Relaxed surfaces of ZnMgAs2K2 (P-4m2)

Miller indices refer to the conventional cell with roughly a = 4.3 Å, c = 7.6 Å. A slab's termination, or an adsorbate's site, needn't be the most stable one. Unless it was free, the lattice is the bulk crystal's, which may come from another functional.

A (100) slab (8 As, 8 K, 4 Mg and 4 Zn atoms), relaxed in r2SCAN+rVV10 with the first 12 atoms held:
24
Lattice="4.3281 0 0 0 7.5669 0 0 0 30.7083" pbc="T T F"
Zn 0 0 12.108
As 2.164 1.484 12.108
K 2.164 4.867 12.108
Mg 2.164 0 14.272
K 0 2.7 14.272
As 0 6.082 14.272
Zn 0 0 16.436
As 2.164 1.484 16.436
K 2.164 4.867 16.436
Mg 2.164 0 18.6
K 0 2.7 18.6
As 0 6.082 18.6
K 2.164 5.022 7.372
As 2.164 1.404 7.578
Zn 0 0.322 7.98
Mg 2.164 0.021 9.881
K 0 2.799 9.902
As 0 6.079 9.863
K 2.164 4.759 20.724
Zn 0 7.484 20.827
As 2.164 1.445 20.906
Mg 2.164 7.225 22.844
As 0 6 22.932
K 0 2.685 23.187

A (100) slab (16 As, 16 K, 8 Mg and 8 Zn atoms), relaxed in r2SCAN+rVV10:
48
Lattice="4.3281 0 0 0 15.1337 0 0 0 32.8723" pbc="T T F"
K 0 2.8 7.415
As 0 6.045 7.815
Mg 2.164 7.372 7.824
As 2.164 1.29 9.476
K 2.164 12.395 9.459
Zn 0 7.618 9.82
As 2.164 9.068 9.849
Zn 0 0.19 9.987
K 2.164 4.847 9.96
As 0 13.626 11.832
Mg 2.164 15.11 11.904
K 0 2.776 11.988
K 0 10.242 12.007
Mg 2.164 7.579 12.057
As 0 6.1 12.2
As 2.164 1.462 14.09
K 2.164 12.428 14.108
Zn 0 0.012 14.167
K 2.164 4.923 14.348
Zn 0 7.583 14.289
As 2.164 9.047 14.322
As 0 13.67 16.275
Mg 2.164 0.012 16.352
K 0 2.705 16.385
Mg 2.164 7.579 16.52
K 0 10.272 16.488
As 0 6.103 16.597
K 2.164 12.49 18.525
Zn 0 0.016 18.584
As 2.164 1.48 18.55
Zn 0 7.579 18.706
K 2.164 4.861 18.764
As 2.164 9.029 18.782
As 0 13.667 20.672
Mg 2.164 0.012 20.816
K 0 2.675 20.865
K 0 10.342 20.884
As 0 6.059 21.041
Mg 2.164 7.543 20.969
Zn 0 7.757 22.885
K 2.164 12.414 22.912
As 2.164 1.501 23.023
Zn 0 0.051 23.052
K 2.164 4.828 23.413
As 2.164 8.857 23.396
Mg 2.164 14.939 25.048
As 0 13.612 25.057
K 0 10.367 25.457

A (100) slab (24 As, 24 K, 12 Mg and 12 Zn atoms), relaxed in r2SCAN+rVV10 with the first 18 atoms held:
72
Lattice="4.3281 0 0 0 15.1337 0 0 0 41.5285" pbc="T T F"
Zn 0 0 18.6
As 2.164 1.484 18.6
K 2.164 4.867 18.6
Zn 0 7.567 18.6
As 2.164 9.051 18.6
K 2.164 12.434 18.6
Mg 2.164 0 20.764
K 0 2.7 20.764
As 0 6.082 20.764
Mg 2.164 7.567 20.764
K 0 10.266 20.764
As 0 13.649 20.764
Zn 0 0 22.928
As 2.164 1.484 22.928
K 2.164 4.867 22.928
Zn 0 7.567 22.928
As 2.164 9.051 22.928
K 2.164 12.434 22.928
K 0 2.735 7.375
As 0 5.986 7.701
Mg 2.164 7.318 7.697
K 2.164 12.381 9.444
As 2.164 1.224 9.48
Zn 0 7.577 9.692
As 2.164 9.036 9.706
K 2.164 4.804 9.858
Zn 0 0.144 10.017
Mg 2.164 7.557 11.921
K 0 10.204 11.891
As 0 13.592 11.879
Mg 2.164 15.071 11.928
K 0 2.75 11.976
As 0 6.073 12.07
As 2.164 1.431 14.117
K 2.164 12.395 14.14
K 2.164 4.919 14.23
Zn 0 7.555 14.164
As 2.164 9.028 14.176
Zn 0 15.126 14.2
Mg 2.164 -0.001 16.391
K 0 2.705 16.368
As 0 6.094 16.444
Mg 2.164 7.577 16.387
K 0 10.24 16.367
As 0 13.656 16.352
Mg 2.164 0.01 25.142
Mg 2.164 7.566 25.137
As 0 13.661 25.085
K 0 2.673 25.161
As 0 6.089 25.177
K 0 10.272 25.161
Zn 0 7.559 27.328
K 2.164 12.486 27.299
As 2.164 1.461 27.353
K 2.164 4.829 27.388
As 2.164 8.998 27.412
Zn 0 15.122 27.364
As 0 13.64 29.459
K 0 2.638 29.638
As 0 6.025 29.649
Mg 2.164 7.504 29.6
K 0 10.317 29.552
Mg 2.164 15.124 29.607
Zn 0 7.711 31.512
K 2.164 12.371 31.67
Zn 0 0.01 31.837
As 2.164 1.469 31.822
As 2.164 8.791 32.048
K 2.164 4.815 32.085
As 0 13.553 33.828
Mg 2.164 14.885 33.832
K 0 10.302 34.154

A (100) slab (12 As, 12 K, 6 Mg and 6 Zn atoms), relaxed in r2SCAN+rVV10 with the first 12 atoms held:
36
Lattice="4.3281 0 0 0 7.5669 0 0 0 39.3644" pbc="T T F"
Zn 0 0 16.436
As 2.164 1.484 16.436
K 2.164 4.867 16.436
Mg 2.164 0 18.6
K 0 2.7 18.6
As 0 6.082 18.6
Zn 0 0 20.764
As 2.164 1.484 20.764
K 2.164 4.867 20.764
Mg 2.164 0 22.928
K 0 2.7 22.928
As 0 6.082 22.928
K 2.164 5.032 7.273
As 2.164 1.428 7.485
Zn 0 0.345 7.88
Mg 2.164 0.034 9.776
K 0 2.81 9.824
As 0 6.093 9.757
Zn 0 0.018 12.015
As 2.164 1.467 12.02
K 2.164 4.911 11.991
Mg 2.164 0.008 14.23
K 0 2.698 14.216
As 0 6.096 14.219
K 2.164 4.855 25.116
Zn 0 7.542 25.137
As 2.164 1.449 25.172
As 0 6.05 27.286
K 0 2.608 27.399
Mg 2.164 7.518 27.373
K 2.164 4.681 29.414
Zn 0 7.394 29.561
As 2.164 1.363 29.68
As 0 5.885 31.64
Mg 2.164 7.112 31.587
K 0 2.596 31.94
